Relaxed point defects in Hf2SnO5 (P21/c)

Each is one defect in a periodic cell, named by the atoms that it adds and removes. Nearby atoms may have rearranged, and its site needn't be the most stable one. Unless it was free, the lattice is the bulk crystal's, which may come from another functional.

Sc in place of one Hf atom (Hf31O80ScSn16, charge -1), relaxed in HSE06:
128
Lattice="-1.1434 0 10.5192 -0.5717 -10.3813 5.2596 15.0997 0 -0.0069" pbc="T T T"
O 2.09 -0.878 0.679
O 12.144 -0.882 0.959
Hf 0.956 -2.383 1.461
Hf 11.018 -2.399 1.765
O 12.717 -3.485 1.947
O 4.558 -1.286 2.246
O 4.995 -3.919 2.407
O 14.564 -1.263 2.517
O -0.04 -3.935 2.733
O 9.536 -1.267 2.842
O 9.966 -3.901 3.01
O 1.802 -1.72 3.314
Hf 3.512 -2.796 3.485
O 11.857 -6.905 3.593
O 11.859 -1.715 3.59
Sn 5.786 -5.343 3.766
Hf 13.565 -2.816 3.781
Sn 5.783 -0.144 3.775
Sn 8.451 -7.938 4.103
Hf 0.678 -5.407 4.098
Sn 8.453 -2.74 4.103
Hf 0.677 -0.217 4.102
O 2.39 -4.317 4.287
Hf 10.731 -5.39 4.402
Hf 10.738 -0.193 4.395
O 12.431 -4.306 4.58
O 4.28 -6.499 4.876
O 4.28 -1.313 4.874
O 4.719 -9.055 5.038
O 4.717 -3.868 5.039
O 14.285 -6.521 5.147
O 14.279 -1.344 5.151
O -0.33 -9.036 5.361
O -0.324 -3.858 5.353
O 9.236 -6.517 5.472
O 9.243 -1.32 5.471
O 9.675 -9.074 5.637
O 9.67 -3.88 5.636
O 1.523 -6.067 5.937
O 1.518 -0.882 5.942
Hf 3.228 -10.181 6.114
Hf 3.228 -4.99 6.12
O 11.562 -6.067 6.223
O 11.573 -0.877 6.219
Hf 13.281 -10.162 6.414
Sn 5.501 -7.635 6.412
Hf 13.289 -4.983 6.431
Sn 5.5 -2.445 6.408
Sn 8.166 -10.232 6.737
Hf 0.394 -7.559 6.749
Sn 8.161 -5.041 6.736
Hf 0.383 -2.395 6.736
O 2.103 -8.671 6.909
O 2.103 -3.469 6.916
Hf 10.446 -7.587 7.028
Hf 10.443 -2.394 7.028
O 12.14 -8.674 7.204
O 12.127 -3.489 7.205
O 3.992 -6.478 7.501
O 3.998 -1.285 7.501
O 4.427 -9.111 7.663
O 4.428 -3.923 7.666
O 13.962 -6.479 7.752
O 13.995 -1.247 7.778
O -0.615 -9.134 7.991
O -0.635 -3.907 7.96
O 8.955 -6.459 8.104
O 8.956 -1.266 8.103
O 9.392 -9.092 8.269
O 9.385 -3.9 8.268
O 1.236 -6.932 8.557
O 1.235 -1.711 8.569
Hf 2.923 -7.976 8.742
Hf 2.939 -2.805 8.754
O 11.288 -1.712 8.847
O 11.277 -6.909 8.854
Hf 13.013 -7.968 9.044
Sn 5.223 -5.341 9.038
Hf 13.007 -2.822 9.042
Sn 5.214 -0.153 9.031
Sn 7.877 -7.936 9.363
Sc 0.128 -5.392 9.365
Sn 7.877 -2.743 9.362
Hf 0.105 -0.208 9.355
O 1.82 -9.519 9.545
O 1.852 -4.296 9.562
Hf 10.153 -5.392 9.656
Hf 10.161 -0.203 9.654
O 11.867 -9.491 9.833
O 11.848 -4.307 9.828
O 3.72 -6.499 10.134
O 3.711 -1.311 10.139
O 4.143 -9.058 10.302
O 4.185 -3.864 10.299
O 13.683 -6.542 10.44
O 13.709 -1.317 10.402
O -0.889 -9.05 10.618
O -0.935 -3.814 10.635
O 8.659 -6.515 10.734
O 8.67 -1.326 10.731
O 9.108 -9.069 10.897
O 9.098 -3.882 10.898
O 0.967 -6.08 11.231
Hf 2.653 -10.183 11.377
Hf 2.638 -4.984 11.356
O 10.989 -6.064 11.482
Hf 12.711 -10.161 11.668
Sn 4.929 -7.634 11.664
Hf 12.724 -4.986 11.652
Sn 4.937 -2.447 11.673
Sn 7.595 -10.228 11.994
Hf -0.178 -7.554 11.971
Sn 7.59 -5.04 12
O 1.529 -8.669 12.179
O 1.525 -3.464 12.182
Hf 9.872 -7.581 12.284
O 11.575 -8.666 12.466
O 3.428 -6.483 12.767
O 3.855 -9.113 12.929
O 13.426 -6.446 13.048
O -1.188 -9.119 13.25
O 8.388 -6.458 13.365
O 8.824 -9.092 13.527
O 0.66 -6.914 13.836
Hf 2.37 -7.985 14.001
Hf 12.428 -7.993 14.306
O 1.248 -9.507 14.805
O 11.287 -9.492 15.094

Sc in place of one Hf atom (Hf31O80ScSn16, atomic moments summing to 0.9 μB), relaxed in HSE06:
128
Lattice="-1.1434 0 10.5192 -0.5717 -10.3813 5.2596 15.0997 0 -0.0069" pbc="T T T"
O 2.104 -0.885 0.674
O 12.138 -0.887 0.958
Hf 0.96 -2.386 1.458
Hf 11.014 -2.401 1.767
O 12.704 -3.494 1.949
O 4.595 -1.295 2.242
O 5.002 -3.93 2.408
O 14.567 -1.267 2.517
O -0.041 -3.937 2.728
O 9.531 -1.266 2.84
O 9.932 -3.91 3
O 1.814 -1.719 3.308
Hf 3.517 -2.8 3.482
O 11.847 -6.911 3.591
O 11.85 -1.72 3.589
Sn 5.796 -5.344 3.776
Hf 13.563 -2.82 3.779
Sn 5.79 -0.131 3.773
Sn 8.442 -7.944 4.104
Hf 0.681 -5.408 4.094
Sn 8.442 -2.737 4.107
Hf 0.679 -0.221 4.098
O 2.398 -4.318 4.284
Hf 10.727 -5.393 4.404
Hf 10.731 -0.199 4.395
O 12.422 -4.306 4.581
O 4.289 -6.5 4.87
O 4.315 -1.308 4.869
O 4.73 -9.062 5.029
O 4.723 -3.861 5.044
O 14.286 -6.523 5.144
O 14.28 -1.345 5.149
O -0.326 -3.862 5.349
O -0.329 -9.041 5.36
O 9.227 -6.524 5.47
O 9.233 -1.319 5.476
O 9.66 -9.082 5.639
O 9.653 -3.887 5.637
O 1.529 -6.071 5.934
O 1.526 -0.892 5.935
Hf 3.236 -10.184 6.109
Hf 3.229 -4.992 6.112
O 11.557 -6.072 6.221
O 11.563 -0.877 6.216
Hf 13.28 -10.166 6.414
Sn 5.512 -7.641 6.4
Hf 13.288 -4.987 6.43
Sn 5.514 -2.45 6.411
Sn 8.159 -10.244 6.727
Hf 0.394 -7.563 6.744
Sn 8.152 -5.045 6.73
Hf 0.383 -2.401 6.733
O 2.116 -8.669 6.907
O 2.114 -3.469 6.914
Hf 10.444 -7.59 7.025
Hf 10.443 -2.398 7.027
O 12.13 -8.685 7.21
O 12.118 -3.498 7.21
O 4.024 -6.472 7.508
O 4.019 -1.292 7.496
O 4.435 -9.118 7.658
O 4.436 -3.926 7.665
O 13.965 -6.485 7.751
O 13.997 -1.252 7.777
O -0.614 -9.135 7.989
O -0.635 -3.91 7.958
O 8.949 -6.456 8.101
O 8.949 -1.269 8.103
O 9.352 -9.08 8.277
O 9.358 -3.894 8.274
O 1.25 -6.931 8.554
O 1.242 -1.711 8.564
Hf 2.927 -7.981 8.733
Hf 2.938 -2.805 8.75
O 11.281 -1.715 8.843
O 11.271 -6.91 8.851
Hf 13.013 -7.972 9.045
Sn 5.224 -5.318 9.027
Hf 13.008 -2.823 9.041
Sn 5.232 -0.153 9.025
Sn 7.878 -7.912 9.357
Sc 0.131 -5.396 9.365
Sn 7.866 -2.734 9.352
Hf 0.108 -0.211 9.354
O 1.83 -9.524 9.541
O 1.867 -4.306 9.56
Hf 10.157 -5.393 9.654
Hf 10.162 -0.207 9.655
O 11.852 -9.487 9.838
O 11.837 -4.299 9.834
O 3.783 -6.497 10.132
O 3.744 -1.314 10.138
O 4.145 -9.053 10.303
O 4.19 -3.868 10.293
O 13.684 -6.545 10.441
O 13.712 -1.32 10.401
O -0.891 -9.056 10.616
O -0.933 -3.821 10.631
O 8.66 -6.522 10.732
O 8.668 -1.342 10.722
O 9.057 -9.073 10.891
O 9.047 -3.896 10.9
O 0.983 -6.095 11.225
Hf 2.65 -10.188 11.373
Hf 2.639 -4.989 11.357
O 10.979 -6.066 11.479
Hf 12.71 -10.167 11.668
Sn 4.936 -7.662 11.669
Hf 12.724 -4.988 11.653
Sn 4.939 -2.468 11.673
Sn 7.582 -10.245 12.002
Hf -0.176 -7.559 11.97
Sn 7.59 -5.068 12.003
O 1.537 -8.674 12.178
O 1.535 -3.467 12.179
Hf 9.874 -7.588 12.287
O 11.566 -8.676 12.467
O 3.466 -6.503 12.755
O 3.865 -9.121 12.923
O 13.427 -6.45 13.048
O -1.189 -9.122 13.248
O 8.383 -6.461 13.362
O 8.803 -9.099 13.522
O 0.67 -6.913 13.83
Hf 2.373 -7.99 14
Hf 12.428 -7.996 14.305
O 1.257 -9.514 14.803
O 11.282 -9.492 15.097

Sc in place of one Hf atom (Hf31O80ScSn16, charge +1), loosely relaxed in HSE06:
128
Lattice="-1.1434 0 10.5192 -0.5717 -10.3813 5.2596 15.0997 0 -0.0069" pbc="T T T"
O 2.092 -0.871 0.679
O 12.126 -0.892 0.937
Hf 0.971 -2.394 1.46
Hf 10.994 -2.406 1.748
O 12.703 -3.487 1.937
O 4.533 -1.278 2.26
O 5.024 -3.892 2.395
O 14.578 -1.271 2.496
O -0.052 -3.945 2.725
O 9.523 -1.262 2.825
O 9.953 -3.897 2.991
O 1.826 -1.729 3.276
Hf 3.516 -2.823 3.493
O 11.831 -6.899 3.557
O 11.855 -1.707 3.564
Sn 5.799 -5.334 3.794
Hf 13.549 -2.81 3.764
Sn 5.799 -0.196 3.794
Sn 8.442 -7.929 4.098
Hf 0.67 -5.391 4.079
Sn 8.436 -2.741 4.082
Hf 0.709 -0.229 4.084
O 2.354 -4.286 4.346
Hf 10.715 -5.383 4.382
Hf 10.723 -0.194 4.367
O 12.428 -4.304 4.574
O 4.262 -6.491 4.89
O 4.293 -1.333 4.892
O 4.706 -3.884 5.038
O 4.676 -9.043 5.082
O 14.271 -6.539 5.097
O 14.289 -1.344 5.128
O -0.374 -9.056 5.316
O -0.329 -3.865 5.348
O 9.229 -1.324 5.448
O 9.253 -6.518 5.464
O 9.68 -9.073 5.623
O 9.657 -3.886 5.615
O 1.51 -6.131 5.946
O 1.541 -0.928 5.908
Hf 3.204 -4.998 6.135
Hf 3.19 -10.123 6.172
O 11.597 -6.083 6.196
O 11.563 -0.889 6.185
Hf 13.24 -10.2 6.397
Sn 5.484 -7.615 6.42
Hf 13.28 -4.966 6.403
Sn 5.516 -2.462 6.414
Hf 0.307 -7.653 6.597
Sn 8.161 -10.22 6.72
Sn 8.163 -5.048 6.726
Hf 0.377 -2.384 6.718
Hf 10.462 -7.587 7.012
O 2.065 -3.506 6.966
Hf 10.415 -2.397 6.999
O 2.042 -8.552 7.109
O 12.187 -8.654 7.19
O 12.111 -3.489 7.188
O 4.015 -1.292 7.525
O 3.944 -6.485 7.559
O 4.416 -9.117 7.719
O 4.415 -3.923 7.661
O 14.175 -6.467 7.755
O 13.993 -1.235 7.761
O -0.579 -9.123 7.972
O -0.667 -3.871 7.954
O 8.981 -6.464 8.091
O 8.934 -1.268 8.08
O 9.406 -9.084 8.249
O 9.376 -3.899 8.248
O 1.259 -1.654 8.543
O 11.339 -6.875 8.819
Hf 2.94 -2.785 8.753
O 11.262 -1.701 8.819
Hf 3.053 -8.011 8.883
Hf 13.037 -7.977 9.038
Sn 5.296 -5.319 8.996
Hf 12.953 -2.787 9.023
Sn 5.204 -0.138 9.079
Sn 7.878 -7.939 9.336
Sn 7.862 -2.747 9.344
Hf 0.106 -0.212 9.343
Sc 0.023 -5.214 9.352
O 1.263 -6.909 9.476
O 1.872 -9.553 9.577
Hf 10.153 -5.391 9.634
O 1.84 -4.262 9.609
Hf 10.12 -0.195 9.629
O 11.866 -9.481 9.804
O 11.856 -4.305 9.822
O 3.879 -6.48 10.173
O 3.661 -1.264 10.167
O 4.205 -3.829 10.3
O 4.177 -9.061 10.361
O 13.717 -1.321 10.382
O 13.751 -6.522 10.459
O -0.892 -9.075 10.594
O -0.925 -3.828 10.631
O 8.655 -6.517 10.71
O 8.648 -1.325 10.715
O 9.085 -9.077 10.871
O 1.237 -6.429 10.866
O 9.094 -3.887 10.875
Hf 2.786 -4.938 11.336
Hf 2.657 -10.213 11.411
O 10.987 -6.083 11.454
Hf 12.68 -10.183 11.634
Sn 4.998 -7.642 11.75
Hf 12.69 -4.993 11.658
Sn 4.944 -2.368 11.68
Sn 7.569 -10.237 11.969
Hf -0.237 -7.65 11.985
Sn 7.581 -5.036 11.974
O 1.492 -3.604 12.208
O 1.474 -8.764 12.253
Hf 9.835 -7.587 12.253
O 11.553 -8.678 12.435
O 3.443 -6.463 12.765
O 3.833 -9.095 12.977
O 13.416 -6.471 13.03
O -1.189 -9.104 13.222
O 8.367 -6.452 13.344
O 8.792 -9.088 13.504
O 0.731 -6.756 13.639
Hf 2.357 -7.961 14.003
Hf 12.361 -8 14.259
O 1.149 -9.352 14.932
O 11.261 -9.505 15.076
